Relaxed crystal structures

Hf3Zr5N8 (R-3m), relaxed in LDA:
{"group": "R-3m", "cell": {"a": 6.365, "c": 15.625}, "sites": [["Hf", "9d", 0.5, 0, 0.5], ["Zr", "3a", 0, 0, 0], ["Zr", "3b", 0, 0, 0.5], ["Zr", "9e", 0.5, 0, 0], ["N", "6c", 0, 0, 0.2471], ["N", "18h", 0.1646, 0.8354, 0.0853]]}

Sc3Zr4N8 (P-1), relaxed in r2SCAN:
{"group": "P-1", "cell": {"a": 5.534, "b": 5.574, "c": 6.424, "alpha": 90.1, "beta": 106.84, "gamma": 99.75}, "sites": [["Sc", "1a", 0, 0, 0], ["Zr", "2i", -0.004, 0.4949, 0.254], ["Sc", "2i", 0.4831, 0.2415, 0.8696], ["Zr", "2i", 0.4954, 0.2375, 0.375], ["N", "2i", 0.2411, 0.3671, 0.0614], ["N", "2i", 0.2572, 0.4028, 0.563], ["N", "2i", 0.2726, 0.8665, 0.3065], ["N", "2i", 0.2641, 0.8592, 0.8282]]}
